Relaxed structures: Ti3In5

In Ti3In5, every In atom was replaced by Mg, Zn, Sn or Pb. Each began in the structure of Ti3In5, and the atoms and the lattice relaxed within its symmetry.

Ti3In5 (Pmmm), relaxed in PBEsol (GPAW):
{"group": "Pmmm", "cell": {"a": 4.176, "b": 4.286, "c": 8.621}, "sites": [["In", "1c", 0, 0, 0.5], ["In", "1f", 0.5, 0.5, 0], ["In", "1h", 0.5, 0.5, 0.5], ["In", "2r", 0, 0.5, 0.2336], ["Ti", "1a", 0, 0, 0], ["Ti", "2s", 0.5, 0, 0.2583]]}

Ti3Sn5 (Pmmm), held on the lattice of Ti3In5, relaxed in PBEsol (GPAW):
{"group": "Pmmm", "cell": {"a": 4.176, "b": 4.286, "c": 8.62}, "sites": [["Sn", "1c", 0, 0, 0.5], ["Sn", "1f", 0.5, 0.5, 0], ["Sn", "1h", 0.5, 0.5, 0.5], ["Sn", "2r", 0, 0.5, 0.2321], ["Ti", "1a", 0, 0, 0], ["Ti", "2s", 0.5, 0, 0.2718]]}
